Relaxed structures from a DFT study of the C11b MoSi2(110) / 7.1 Cl atoms per nm² / C11b MoSi2(110) junction

They can include metastable forms and reference structures, such as a clean host or a free molecule. Learned potentials proposed many of the starting structures, and made any amorphous part.

The stack (Cl5Mo40Si80), relaxed in r2SCAN under constraints:
125
Lattice="9.0347 0 0 4.4961 7.8366 0 0 0 38" pbc="T T F"
Si 1.114 0.645 6.5
Si 5.632 0.645 6.5
Mo 3.383 1.959 6.5
Mo 7.9 1.959 6.5
Si 5.651 3.273 6.5
Si 10.168 3.273 6.5
Si 3.362 4.564 6.5
Si 7.88 4.564 6.5
Mo 5.631 5.877 6.5
Mo 10.148 5.877 6.5
Si 7.899 7.191 6.5
Si 12.417 7.191 6.5
Mo 0 0 8.764
Mo 4.517 0 8.764
Si 2.268 1.314 8.764
Si 6.786 1.314 8.764
Si 4.497 2.604 8.764
Si 9.014 2.604 8.764
Mo 2.248 3.918 8.764
Mo 6.765 3.918 8.764
Si 4.516 5.232 8.764
Si 9.034 5.232 8.764
Si 6.745 6.523 8.764
Si 11.262 6.523 8.764
Si 1.118 0.65 11.021
Si 5.638 0.65 11.016
Mo 3.378 1.968 11.022
Mo 7.902 1.964 11.02
Si 5.644 3.271 11.028
Si 10.169 3.275 11.048
Si 3.361 4.562 11.047
Si 7.886 4.565 11.03
Mo 5.628 5.872 11.02
Mo 10.152 5.869 11.022
Si 7.894 7.186 11.017
Si 12.412 7.186 11.02
Mo 4.518 0.001 13.231
Si 2.275 1.318 13.296
Si 6.784 1.314 13.285
Si 4.502 2.608 13.321
Si 9.013 2.604 13.329
Mo 6.764 3.919 13.277
Si 4.515 5.231 13.325
Si 9.031 5.23 13.322
Si 6.743 6.521 13.283
Si 11.257 6.521 13.298
Mo 4.495 7.835 13.251
Mo 2.248 3.918 13.357
Si 7.905 7.193 15.443
Si 1.123 0.649 15.452
Si 5.625 0.647 15.455
Mo 3.413 1.893 15.502
Mo 7.884 1.919 15.507
Si 5.681 3.284 15.538
Si 7.856 4.546 15.528
Mo 5.647 5.917 15.508
Mo 10.108 5.938 15.503
Si 12.408 7.181 15.465
Si 10.102 3.241 15.698
Si 3.441 4.599 15.68
Si 2.273 3.926 17.613
Cl 8.181 1.381 18.016
Cl 3.457 1.733 18.049
Cl 5.688 6.48 18.022
Cl 9.952 6.044 18.051
Cl 6.362 3.657 19.101
Si 3.067 4.378 20.438
Mo 7.649 1.732 20.521
Si 9.903 3.119 20.549
Mo 5.341 5.749 20.521
Si 0.854 0.47 20.647
Si 5.345 0.485 20.599
Mo 3.091 1.743 20.572
Mo 9.863 5.724 20.631
Si 7.646 7.025 20.586
Si 12.128 6.991 20.649
Si 7.691 4.448 20.719
Si 6.497 1.168 22.749
Si 4.248 2.441 22.684
Si 4.252 5.014 22.71
Si 2.002 1.141 22.798
Si 8.742 2.413 22.759
Mo 11 3.741 22.8
Mo 6.529 3.761 22.839
Si 6.454 6.349 22.766
Si 10.999 6.346 22.806
Mo 8.736 7.65 22.831
Mo 13.253 7.657 22.837
Si 8.778 5.065 22.862
Si 5.364 0.476 25.047
Si 3.099 4.385 25.037
Si 7.599 4.381 25.038
Si 0.844 0.469 25.061
Mo 3.111 1.783 25.064
Mo 7.625 1.778 25.069
Si 5.362 3.087 25.054
Si 9.892 3.091 25.05
Mo 5.351 5.697 25.068
Mo 9.879 5.699 25.086
Si 7.616 7.009 25.063
Si 12.139 7.008 25.062
Si 1.993 1.134 27.32
Si 6.51 1.134 27.32
Si 4.221 2.424 27.32
Si 8.739 2.424 27.32
Mo 6.49 3.738 27.32
Mo 11.007 3.738 27.32
Si 4.241 5.052 27.32
Si 8.758 5.052 27.32
Si 6.469 6.343 27.32
Si 10.987 6.343 27.32
Mo 8.738 7.656 27.32
Mo 13.255 7.656 27.32
Si 0.839 0.465 29.584
Si 5.356 0.465 29.584
Mo 3.107 1.779 29.584
Mo 7.624 1.779 29.584
Si 5.376 3.093 29.584
Si 9.893 3.093 29.584
Si 3.087 4.383 29.584
Si 7.604 4.383 29.584
Mo 5.355 5.697 29.584
Mo 9.873 5.697 29.584
Si 7.624 7.011 29.584
Si 12.141 7.011 29.584

The stack (Cl5Mo41Si82), relaxed in r2SCAN under constraints:
128
Lattice="9.0347 0 0 4.4961 7.8366 0 0 0 38" pbc="T T F"
Si 1.114 0.645 6.5
Si 5.632 0.645 6.5
Mo 3.383 1.959 6.5
Mo 7.9 1.959 6.5
Si 5.651 3.273 6.5
Si 10.168 3.273 6.5
Si 3.362 4.564 6.5
Si 7.88 4.564 6.5
Mo 5.631 5.877 6.5
Mo 10.148 5.877 6.5
Si 7.899 7.191 6.5
Si 12.417 7.191 6.5
Mo 0 0 8.764
Mo 4.517 0 8.764
Si 2.268 1.314 8.764
Si 6.786 1.314 8.764
Si 4.497 2.604 8.764
Si 9.014 2.604 8.764
Mo 2.248 3.918 8.764
Mo 6.765 3.918 8.764
Si 4.516 5.232 8.764
Si 9.034 5.232 8.764
Si 6.745 6.523 8.764
Si 11.262 6.523 8.764
Si 5.636 0.647 11.019
Si 1.118 0.652 11.03
Mo 3.379 1.964 11.023
Mo 7.9 1.959 11.011
Si 5.643 3.27 11.027
Si 10.168 3.272 11.039
Si 3.364 4.564 11.043
Si 7.888 4.564 11.027
Mo 5.629 5.877 11.019
Mo 10.151 5.871 11.022
Si 7.894 7.189 11.019
Si 12.41 7.187 11.03
Mo 9.033 0.004 13.263
Si 2.264 1.313 13.318
Si 6.775 1.308 13.263
Si 4.5 2.605 13.331
Si 9.014 2.605 13.319
Mo 2.258 3.921 13.325
Mo 6.768 3.917 13.256
Si 4.518 5.233 13.308
Si 9.043 5.232 13.31
Si 6.753 6.53 13.286
Si 11.272 6.524 13.332
Mo 9.016 7.835 13.25
Mo 5.647 5.891 15.438
Si 5.646 0.638 15.467
Mo 7.902 1.985 15.474
Si 5.693 3.307 15.545
Si 7.833 4.596 15.5
Si 7.912 7.205 15.488
Si 1.084 0.616 15.555
Mo 3.41 1.944 15.551
Si 10.144 3.219 15.613
Si 3.416 4.586 15.615
Mo 10.143 5.893 15.551
Si 12.466 7.224 15.568
Si 8.772 2.885 17.678
Mo 11.174 3.806 17.736
Cl 3.79 2.004 17.981
Cl 10.13 5.96 18.01
Cl 4.119 5.129 18.749
Cl 7.545 4.437 18.806
Cl 6.619 0.946 18.912
Si 1.154 1.994 19.266
Si 10.779 3.559 20.955
Si 8.55 2.166 21.238
Mo 1.744 0.811 21.35
Mo 6.274 0.848 21.264
Si 4.003 2.169 21.287
Si 6.185 3.452 21.333
Mo 4.005 4.789 21.284
Mo 8.443 4.779 21.299
Si 6.251 6.12 21.298
Si 10.749 6.099 21.301
Si 8.451 7.366 21.267
Si 13.012 7.364 21.351
Si 0.624 0.189 23.53
Si 5.131 0.189 23.505
Si 2.853 1.491 23.504
Si 7.366 1.483 23.498
Mo 5.115 2.793 23.547
Mo 9.634 2.803 23.49
Si 2.864 4.107 23.467
Si 7.392 4.117 23.496
Si 5.094 5.4 23.507
Si 9.617 5.397 23.494
Mo 11.875 6.714 23.548
Mo 7.374 6.708 23.557
Mo 1.734 0.843 25.792
Mo 6.255 0.842 25.793
Si 3.998 2.15 25.781
Si 8.524 2.157 25.756
Si 6.239 3.446 25.781
Si 10.753 3.445 25.77
Mo 3.98 4.755 25.789
Mo 8.503 4.754 25.79
Si 6.246 6.067 25.782
Si 10.763 6.066 25.78
Si 8.487 7.365 25.782
Si 12.999 7.364 25.786
Si 0.621 0.194 28.044
Si 5.139 0.194 28.044
Si 2.85 1.484 28.044
Si 7.367 1.484 28.044
Mo 5.118 2.798 28.044
Mo 9.636 2.798 28.044
Si 2.869 4.112 28.044
Si 7.387 4.112 28.044
Si 5.098 5.402 28.044
Si 9.615 5.402 28.044
Mo 7.366 6.716 28.044
Mo 11.884 6.716 28.044
Mo 1.736 0.839 30.308
Mo 6.253 0.839 30.308
Si 4.004 2.153 30.308
Si 8.521 2.153 30.308
Si 6.232 3.443 30.308
Si 10.75 3.443 30.308
Mo 3.984 4.757 30.308
Mo 8.501 4.757 30.308
Si 6.252 6.071 30.308
Si 10.769 6.071 30.308
Si 8.481 7.362 30.308
Si 12.998 7.362 30.308

The stack (Cl5Mo41Si82), relaxed in r2SCAN under constraints:
128
Lattice="9.0347 0 0 4.4961 7.8366 0 0 0 38" pbc="T T F"
Si 1.114 0.645 6.5
Si 5.632 0.645 6.5
Mo 3.383 1.959 6.5
Mo 7.9 1.959 6.5
Si 5.651 3.273 6.5
Si 10.168 3.273 6.5
Si 3.362 4.564 6.5
Si 7.88 4.564 6.5
Mo 5.631 5.877 6.5
Mo 10.148 5.877 6.5
Si 7.899 7.191 6.5
Si 12.417 7.191 6.5
Mo 0 0 8.764
Mo 4.517 0 8.764
Si 2.268 1.314 8.764
Si 6.786 1.314 8.764
Si 4.497 2.604 8.764
Si 9.014 2.604 8.764
Mo 2.248 3.918 8.764
Mo 6.765 3.918 8.764
Si 4.516 5.232 8.764
Si 9.034 5.232 8.764
Si 6.745 6.523 8.764
Si 11.262 6.523 8.764
Si 1.119 0.65 11.028
Si 5.637 0.649 11.025
Mo 3.383 1.963 11.013
Mo 7.896 1.965 11.021
Si 5.65 3.273 11.036
Si 10.163 3.268 11.029
Si 3.368 4.568 11.029
Si 7.88 4.563 11.036
Mo 5.633 5.872 11.022
Mo 10.147 5.875 11.015
Si 7.893 7.19 11.024
Si 12.411 7.188 11.026
Mo 4.497 7.835 13.245
Mo 4.514 0.004 13.256
Si 2.253 1.306 13.301
Si 6.798 1.316 13.318
Si 4.481 2.595 13.291
Si 9.012 2.601 13.332
Mo 2.25 3.916 13.271
Mo 6.765 3.919 13.318
Si 4.518 5.239 13.328
Si 9.051 5.24 13.284
Si 6.735 6.52 13.317
Si 11.279 6.535 13.303
Si 1.06 0.628 15.531
Si 5.63 0.634 15.491
Mo 3.373 1.939 15.537
Mo 7.889 1.97 15.506
Si 5.559 3.248 15.536
Si 10.2 3.291 15.542
Si 3.322 4.575 15.533
Si 7.976 4.637 15.533
Mo 5.637 5.867 15.5
Mo 10.155 5.904 15.493
Si 7.902 7.213 15.5
Si 12.453 7.215 15.571
Si 6.87 3.773 17.364
Cl 3.658 1.964 17.932
Cl 9.897 6.08 17.988
Cl 9.782 3.025 19.1
Cl 6.866 6.86 19.126
Cl 12.439 7.577 19.239
Mo 8.224 4.859 19.445
Si 6.235 3.466 19.594
Si 9.525 5.77 21.441
Si 2.753 4.466 21.55
Si 0.482 0.543 21.607
Si 4.986 0.52 21.558
Si 2.684 1.808 21.619
Si 7.167 1.792 21.594
Mo 9.475 3.108 21.556
Si 7.168 4.453 21.599
Si 4.884 5.72 21.62
Mo 7.17 7.052 21.563
Mo 11.758 7.083 21.622
Mo 4.946 3.126 21.667
Si 8.342 2.491 23.805
Si 6.048 3.772 23.822
Si 10.57 3.785 23.781
Mo 8.329 5.099 23.805
Si 6.078 6.413 23.804
Si 10.579 6.399 23.794
Si 8.313 7.697 23.797
Si 12.82 7.699 23.816
Mo 1.561 1.175 23.862
Mo 6.071 1.166 23.854
Si 3.806 2.475 23.86
Mo 3.795 5.093 23.858
Si 0.434 0.524 26.093
Si 4.954 0.521 26.089
Si 2.669 1.819 26.1
Si 7.189 1.819 26.089
Mo 4.935 3.132 26.109
Mo 9.449 3.135 26.095
Si 2.679 4.443 26.089
Si 7.206 4.446 26.08
Si 4.921 5.738 26.089
Si 9.44 5.738 26.082
Mo 7.187 7.044 26.096
Mo 11.702 7.048 26.103
Mo 1.554 1.171 28.354
Mo 6.071 1.171 28.354
Si 3.822 2.485 28.354
Si 8.34 2.485 28.354
Si 6.051 3.776 28.354
Si 10.568 3.776 28.354
Mo 3.802 5.09 28.354
Mo 8.319 5.09 28.354
Si 6.07 6.403 28.354
Si 10.588 6.403 28.354
Si 8.299 7.694 28.354
Si 12.816 7.694 28.354
Si 0.44 0.526 30.618
Si 4.957 0.526 30.618
Si 2.668 1.817 30.618
Si 7.185 1.817 30.618
Mo 4.937 3.131 30.618
Mo 9.454 3.131 30.618
Si 2.688 4.444 30.618
Si 7.205 4.444 30.618
Si 4.916 5.735 30.618
Si 9.433 5.735 30.618
Mo 7.185 7.049 30.618
Mo 11.702 7.049 30.618

The stack (Cl5Mo41Si82), relaxed in r2SCAN under constraints:
128
Lattice="9.0347 0 0 4.4961 7.8366 0 0 0 38" pbc="T T F"
Si 1.114 0.645 6.5
Si 5.632 0.645 6.5
Mo 3.383 1.959 6.5
Mo 7.9 1.959 6.5
Si 5.651 3.273 6.5
Si 10.168 3.273 6.5
Si 3.362 4.564 6.5
Si 7.88 4.564 6.5
Mo 5.631 5.877 6.5
Mo 10.148 5.877 6.5
Si 7.899 7.191 6.5
Si 12.417 7.191 6.5
Mo 0 0 8.764
Mo 4.517 0 8.764
Si 2.268 1.314 8.764
Si 6.786 1.314 8.764
Si 4.497 2.604 8.764
Si 9.014 2.604 8.764
Mo 2.248 3.918 8.764
Mo 6.765 3.918 8.764
Si 4.516 5.232 8.764
Si 9.034 5.232 8.764
Si 6.745 6.523 8.764
Si 11.262 6.523 8.764
Si 1.118 0.646 11.028
Si 5.633 0.644 11.027
Mo 3.385 1.957 11.022
Mo 7.898 1.96 11.022
Si 5.653 3.273 11.025
Si 10.162 3.271 11.019
Si 3.367 4.569 11.024
Si 7.883 4.567 11.027
Mo 5.634 5.876 11.024
Mo 10.145 5.88 11.021
Si 7.894 7.188 11.034
Si 12.412 7.19 11.031
Si 2.259 1.31 13.301
Si 6.777 1.304 13.297
Si 4.492 2.603 13.28
Si 9.026 2.599 13.305
Mo 6.773 3.932 13.294
Mo 11.281 3.923 13.258
Si 4.526 5.237 13.291
Si 9.038 5.235 13.307
Si 6.754 6.526 13.345
Si 11.261 6.525 13.317
Mo 4.504 7.825 13.275
Mo 9.005 7.826 13.297
Si 3.334 4.614 15.447
Si 5.649 0.642 15.545
Mo 7.891 1.945 15.477
Mo 3.412 2.017 15.47
Si 5.647 3.229 15.459
Si 7.988 4.451 15.543
Mo 10.153 5.851 15.537
Si 12.438 7.208 15.532
Si 1.068 0.712 15.573
Si 10.218 3.255 15.557
Mo 5.627 5.863 15.561
Si 7.855 7.353 15.601
Mo 7.633 5.899 17.515
Si 7.493 3.272 17.627
Cl 10.021 6.022 18.027
Cl 3.783 2.599 18.073
Cl 5.207 5.665 18.1
Cl 9.283 2.849 19.023
Si 5.564 3.384 19.132
Cl 7.401 7.64 19.151
Si 2.949 4.684 21.52
Si 0.675 0.751 21.636
Si 5.22 0.76 21.568
Si 7.423 2.006 21.593
Si 2.891 2.075 21.59
Mo 9.666 3.339 21.604
Mo 5.214 3.367 21.577
Si 7.455 4.707 21.575
Si 9.667 5.936 21.568
Si 5.132 5.974 21.574
Mo 7.415 7.3 21.624
Mo 11.941 7.272 21.666
Si 4.042 0.094 23.807
Si 8.553 0.087 23.822
Mo 1.794 1.408 23.847
Mo 6.303 1.414 23.839
Si 4.059 2.719 23.816
Si 8.583 2.725 23.805
Si 6.297 4.012 23.802
Si 10.812 4.012 23.794
Mo 4.044 5.311 23.833
Mo 8.562 5.329 23.836
Si 6.306 6.635 23.815
Si 10.825 6.634 23.808
Si 0.676 0.759 26.092
Si 5.19 0.758 26.089
Si 2.911 2.054 26.091
Si 7.428 2.057 26.087
Mo 5.176 3.365 26.097
Mo 9.692 3.367 26.093
Si 2.922 4.674 26.086
Si 7.441 4.677 26.088
Si 5.16 5.968 26.087
Si 9.677 5.971 26.088
Mo 7.424 7.282 26.096
Mo 11.941 7.282 26.089
Si 4.042 0.092 28.352
Si 8.559 0.092 28.352
Mo 1.793 1.406 28.352
Mo 6.31 1.406 28.352
Si 4.061 2.72 28.352
Si 8.579 2.72 28.352
Si 6.29 4.011 28.352
Si 10.807 4.011 28.352
Mo 4.041 5.324 28.352
Mo 8.558 5.324 28.352
Si 6.31 6.638 28.352
Si 10.827 6.638 28.352
Si 0.679 0.761 30.616
Si 5.196 0.761 30.616
Si 2.907 2.051 30.616
Si 7.425 2.051 30.616
Mo 5.176 3.365 30.616
Mo 9.693 3.365 30.616
Si 2.927 4.679 30.616
Si 7.444 4.679 30.616
Si 5.155 5.97 30.616
Si 9.673 5.97 30.616
Mo 7.424 7.284 30.616
Mo 11.941 7.284 30.616

The stack (Cl5Mo41Si82), relaxed in r2SCAN under constraints:
128
Lattice="9.0347 0 0 4.4961 7.8366 0 0 0 38" pbc="T T F"
Si 1.114 0.645 6.5
Si 5.632 0.645 6.5
Mo 3.383 1.959 6.5
Mo 7.9 1.959 6.5
Si 5.651 3.273 6.5
Si 10.168 3.273 6.5
Si 3.362 4.564 6.5
Si 7.88 4.564 6.5
Mo 5.631 5.877 6.5
Mo 10.148 5.877 6.5
Si 7.899 7.191 6.5
Si 12.417 7.191 6.5
Mo 0 0 8.764
Mo 4.517 0 8.764
Si 2.268 1.314 8.764
Si 6.786 1.314 8.764
Si 4.497 2.604 8.764
Si 9.014 2.604 8.764
Mo 2.248 3.918 8.764
Mo 6.765 3.918 8.764
Si 4.516 5.232 8.764
Si 9.034 5.232 8.764
Si 6.745 6.523 8.764
Si 11.262 6.523 8.764
Si 1.116 0.649 11.025
Si 5.636 0.648 11.026
Mo 3.383 1.959 11.02
Mo 7.9 1.96 11.023
Si 5.646 3.27 11.023
Si 10.166 3.269 11.033
Si 3.367 4.563 11.03
Si 7.884 4.564 11.028
Mo 5.631 5.877 11.022
Mo 10.15 5.874 11.024
Si 7.899 7.19 11.026
Si 12.413 7.189 11.025
Mo 9.027 0.004 13.273
Si 2.274 1.31 13.303
Si 6.785 1.315 13.308
Si 4.508 2.604 13.311
Si 9.01 2.601 13.326
Mo 2.257 3.916 13.288
Mo 6.761 3.913 13.274
Si 4.512 5.231 13.315
Si 9.043 5.23 13.303
Si 6.735 6.521 13.29
Si 11.269 6.523 13.304
Mo 9.02 7.835 13.276
Si 5.652 0.636 15.538
Si 1.105 0.653 15.512
Mo 3.404 1.912 15.526
Si 7.832 4.572 15.479
Mo 5.627 5.902 15.501
Mo 10.12 5.864 15.501
Si 7.888 7.187 15.485
Si 12.409 7.212 15.531
Mo 7.931 1.982 15.553
Si 5.657 3.296 15.57
Si 10.239 3.268 15.555
Si 3.345 4.534 15.584
Cl 8.444 2.422 17.95
Si 3.317 1.418 18.013
Cl 9.465 5.673 17.957
Cl 5.562 6.146 18.054
Cl 3.662 3.431 19.035
Cl 6.41 0.373 19.139
Si 1.805 0.142 19.175
Mo 8.74 7.263 19.585
Si 4.014 1.193 21.409
Si 6.267 5.003 21.533
Si 8.568 1.092 21.597
Si 1.706 2.414 21.579
Si 6.263 2.442 21.608
Mo 4.002 3.706 21.609
Si 10.824 5.002 21.577
Si 3.988 6.328 21.574
Mo 6.258 7.643 21.571
Mo 10.798 7.602 21.569
Mo 8.53 3.673 21.669
Si 8.541 6.193 21.674
Si 2.894 0.437 23.768
Si 7.4 0.419 23.801
Mo 5.151 1.732 23.818
Mo 9.672 1.731 23.844
Si 7.418 3.048 23.819
Si 2.904 3.052 23.795
Si 5.136 4.347 23.802
Si 9.652 4.337 23.815
Mo 7.392 5.663 23.836
Mo 11.917 5.659 23.839
Si 5.149 6.965 23.802
Si 9.672 6.978 23.813
Si 4.032 1.091 26.075
Si 8.551 1.087 26.083
Si 1.754 2.382 26.079
Si 6.264 2.383 26.075
Mo 4.016 3.696 26.089
Mo 8.532 3.699 26.087
Si 6.277 5.009 26.088
Si 10.798 5.009 26.083
Si 4.002 6.303 26.079
Si 8.514 6.308 26.079
Mo 6.267 7.615 26.093
Mo 10.781 7.616 26.092
Si 2.883 0.423 28.345
Si 7.4 0.423 28.345
Mo 5.151 1.737 28.345
Mo 9.668 1.737 28.345
Si 2.902 3.05 28.345
Si 7.419 3.05 28.345
Si 5.131 4.341 28.345
Si 9.648 4.341 28.345
Mo 7.399 5.655 28.345
Mo 11.916 5.655 28.345
Si 5.15 6.969 28.345
Si 9.667 6.969 28.345
Si 4.037 1.091 30.609
Si 8.554 1.091 30.609
Si 1.748 2.382 30.609
Si 6.265 2.382 30.609
Mo 4.016 3.696 30.609
Mo 8.534 3.696 30.609
Si 6.285 5.01 30.609
Si 10.802 5.01 30.609
Si 3.996 6.3 30.609
Si 8.513 6.3 30.609
Mo 6.264 7.614 30.609
Mo 10.782 7.614 30.609

The stack (Cl5Mo39Si78), relaxed in r2SCAN under constraints:
122
Lattice="9.0347 0 0 4.4961 7.8366 0 0 0 38" pbc="T T F"
Si 1.114 0.645 6.5
Si 5.632 0.645 6.5
Mo 3.383 1.959 6.5
Mo 7.9 1.959 6.5
Si 5.651 3.273 6.5
Si 10.168 3.273 6.5
Si 3.362 4.564 6.5
Si 7.88 4.564 6.5
Mo 5.631 5.877 6.5
Mo 10.148 5.877 6.5
Si 7.899 7.191 6.5
Si 12.417 7.191 6.5
Mo 0 0 8.764
Mo 4.517 0 8.764
Si 2.268 1.314 8.764
Si 6.786 1.314 8.764
Si 4.497 2.604 8.764
Si 9.014 2.604 8.764
Mo 2.248 3.918 8.764
Mo 6.765 3.918 8.764
Si 4.516 5.232 8.764
Si 9.034 5.232 8.764
Si 6.745 6.523 8.764
Si 11.262 6.523 8.764
Si 1.111 0.644 11.046
Si 5.647 0.654 11.027
Mo 3.384 1.968 11.026
Mo 7.896 1.964 11.015
Si 5.652 3.272 11.045
Si 10.161 3.274 11.013
Si 3.373 4.564 11.032
Mo 5.631 5.87 11.001
Mo 10.159 5.871 11.004
Si 7.906 7.188 11.035
Si 12.407 7.19 11.022
Si 7.893 4.573 11.053
Mo 0.015 0.003 13.233
Si 6.722 6.515 13.249
Mo 9.001 7.834 13.21
Si 2.26 1.29 13.297
Si 4.543 2.561 13.334
Si 9.002 2.609 13.266
Mo 2.253 3.913 13.279
Mo 6.771 3.935 13.283
Si 4.473 5.268 13.322
Si 11.244 6.545 13.257
Si 6.792 1.276 13.433
Si 9.094 5.268 13.423
Si 7.966 7.023 15.316
Si 1.104 0.552 15.432
Si 10.219 3.059 15.425
Si 3.492 4.314 15.421
Si 5.706 3.194 15.535
Si 7.866 4.557 15.498
Mo 5.637 5.831 15.501
Mo 3.358 1.872 15.551
Mo 7.968 2.041 15.562
Cl 12.357 6.03 16.658
Cl 7.804 1.387 17.908
Cl 3.553 1.413 17.968
Cl 9.701 5.131 18.047
Cl 6.207 5.733 18.021
Si 1.089 0.189 20.513
Si 5.607 0.16 20.496
Mo 3.371 1.499 20.508
Mo 7.886 1.492 20.5
Si 5.648 2.829 20.486
Si 10.174 2.804 20.5
Si 3.328 4.1 20.476
Si 7.846 4.071 20.52
Mo 5.631 5.425 20.499
Mo 10.102 5.406 20.49
Si 7.901 6.747 20.527
Si 12.412 6.718 20.485
Si 2.254 0.854 22.72
Si 6.772 0.852 22.711
Si 4.478 2.143 22.711
Si 8.995 2.139 22.713
Mo 2.232 3.459 22.739
Mo 6.744 3.453 22.743
Si 4.495 4.768 22.71
Si 9.022 4.773 22.713
Si 6.719 6.055 22.714
Si 11.248 6.062 22.714
Mo 4.477 7.372 22.741
Mo 9.001 7.375 22.747
Si 1.101 0.184 24.997
Si 5.62 0.185 24.998
Mo 3.365 1.496 24.995
Mo 7.883 1.496 24.995
Si 5.629 2.807 24.998
Si 10.147 2.809 24.996
Si 3.349 4.103 24.996
Si 7.867 4.103 24.996
Mo 5.613 5.414 24.995
Mo 10.131 5.414 24.996
Si 7.878 6.725 24.997
Si 12.395 6.725 24.997
Si 2.251 0.851 27.258
Si 6.769 0.851 27.258
Si 4.48 2.141 27.258
Si 8.997 2.141 27.258
Mo 2.231 3.455 27.258
Mo 6.748 3.455 27.258
Si 4.499 4.769 27.258
Si 9.017 4.769 27.258
Si 6.728 6.059 27.258
Si 11.245 6.059 27.258
Mo 4.479 7.373 27.258
Mo 8.996 7.373 27.258
Si 1.097 0.182 29.522
Si 5.614 0.182 29.522
Mo 3.366 1.496 29.522
Mo 7.883 1.496 29.522
Si 5.634 2.81 29.522
Si 10.151 2.81 29.522
Si 3.345 4.1 29.522
Si 7.862 4.1 29.522
Mo 5.614 5.414 29.522
Mo 10.131 5.414 29.522
Si 7.882 6.728 29.522
Si 12.399 6.728 29.522

The stack (Cl5Mo42Si84), relaxed in r2SCAN under constraints:
131
Lattice="9.0347 0 0 4.4961 7.8366 0 0 0 38" pbc="T T F"
Si 1.114 0.645 6.5
Si 5.632 0.645 6.5
Mo 3.383 1.959 6.5
Mo 7.9 1.959 6.5
Si 5.651 3.273 6.5
Si 10.168 3.273 6.5
Si 3.362 4.564 6.5
Si 7.88 4.564 6.5
Mo 5.631 5.877 6.5
Mo 10.148 5.877 6.5
Si 7.899 7.191 6.5
Si 12.417 7.191 6.5
Mo 0 0 8.764
Mo 4.517 0 8.764
Si 2.268 1.314 8.764
Si 6.786 1.314 8.764
Si 4.497 2.604 8.764
Si 9.014 2.604 8.764
Mo 2.248 3.918 8.764
Mo 6.765 3.918 8.764
Si 4.516 5.232 8.764
Si 9.034 5.232 8.764
Si 6.745 6.523 8.764
Si 11.262 6.523 8.764
Si 1.12 0.646 11.023
Si 5.637 0.651 11.032
Mo 3.386 1.956 11.019
Mo 7.895 1.967 11.033
Si 5.651 3.271 11.035
Si 10.164 3.268 11.022
Si 3.367 4.564 11.021
Si 7.877 4.564 11.032
Mo 5.635 5.869 11.028
Mo 10.147 5.881 11.014
Si 7.892 7.189 11.027
Si 12.416 7.192 11.022
Si 2.255 1.306 13.304
Si 6.786 1.313 13.345
Si 4.482 2.599 13.298
Si 9.018 2.595 13.316
Mo 6.764 3.919 13.345
Mo 11.276 3.915 13.25
Si 4.513 5.232 13.31
Si 9.048 5.239 13.269
Si 6.753 6.534 13.327
Si 11.269 6.521 13.269
Mo 4.506 7.832 13.259
Mo 9.009 7.834 13.274
Si 12.401 7.19 15.443
Si 5.568 0.611 15.544
Mo 7.879 1.923 15.546
Mo 3.355 1.985 15.489
Si 10.18 3.258 15.507
Si 3.346 4.57 15.495
Si 8.017 4.631 15.488
Mo 10.189 5.866 15.465
Si 1.098 0.648 15.554
Si 5.569 3.185 15.579
Mo 5.585 5.904 15.577
Si 7.922 7.242 15.59
Si 6.801 4.096 17.333
Cl 3.33 2.59 18.045
Si 5.069 6.025 17.988
Cl 7.143 0.871 18.063
Cl 10.336 5.625 18.072
Cl 7.504 7.204 19.091
Cl 9.285 2.833 19.153
Mo 3.436 4.809 19.346
Mo 8.077 4.87 19.449
Si 12.801 7.365 19.441
Si 5.796 4.066 19.549
Si 0.425 0.419 21.416
Si 4.939 0.43 21.524
Si 4.827 5.625 21.486
Si 9.423 5.672 21.503
Si 7.087 1.661 21.617
Mo 4.874 2.995 21.646
Mo 9.401 2.998 21.585
Si 2.597 4.304 21.606
Si 7.111 4.275 21.586
Mo 7.146 6.933 21.572
Mo 11.653 6.943 21.618
Si 2.628 1.672 21.653
Mo 1.49 1.041 23.849
Si 3.748 2.347 23.844
Si 8.278 2.347 23.802
Si 5.981 3.643 23.807
Si 10.505 3.649 23.816
Mo 3.737 4.963 23.825
Mo 8.26 4.961 23.813
Si 6.002 6.273 23.791
Si 10.511 6.268 23.815
Si 8.239 7.564 23.773
Si 12.763 7.574 23.77
Mo 6.002 1.036 23.862
Si 0.365 0.388 26.079
Si 4.881 0.387 26.081
Si 2.6 1.682 26.077
Si 7.123 1.685 26.077
Mo 4.866 3.001 26.097
Mo 9.381 3.001 26.093
Si 2.617 4.313 26.078
Si 7.134 4.311 26.072
Si 4.853 5.608 26.075
Si 9.37 5.606 26.076
Mo 7.116 6.909 26.089
Mo 11.636 6.913 26.093
Mo 1.486 1.039 28.345
Mo 6.003 1.039 28.345
Si 3.754 2.352 28.345
Si 8.272 2.352 28.345
Si 5.983 3.643 28.345
Si 10.5 3.643 28.345
Mo 3.734 4.957 28.345
Mo 8.251 4.957 28.345
Si 6.002 6.271 28.345
Si 10.52 6.271 28.345
Si 8.231 7.561 28.345
Si 12.748 7.561 28.345
Si 0.372 0.393 30.609
Si 4.889 0.393 30.609
Si 2.6 1.684 30.609
Si 7.118 1.684 30.609
Mo 4.869 2.998 30.609
Mo 9.386 2.998 30.609
Si 2.62 4.312 30.609
Si 7.137 4.312 30.609
Si 4.848 5.602 30.609
Si 9.366 5.602 30.609
Mo 7.117 6.916 30.609
Mo 11.634 6.916 30.609
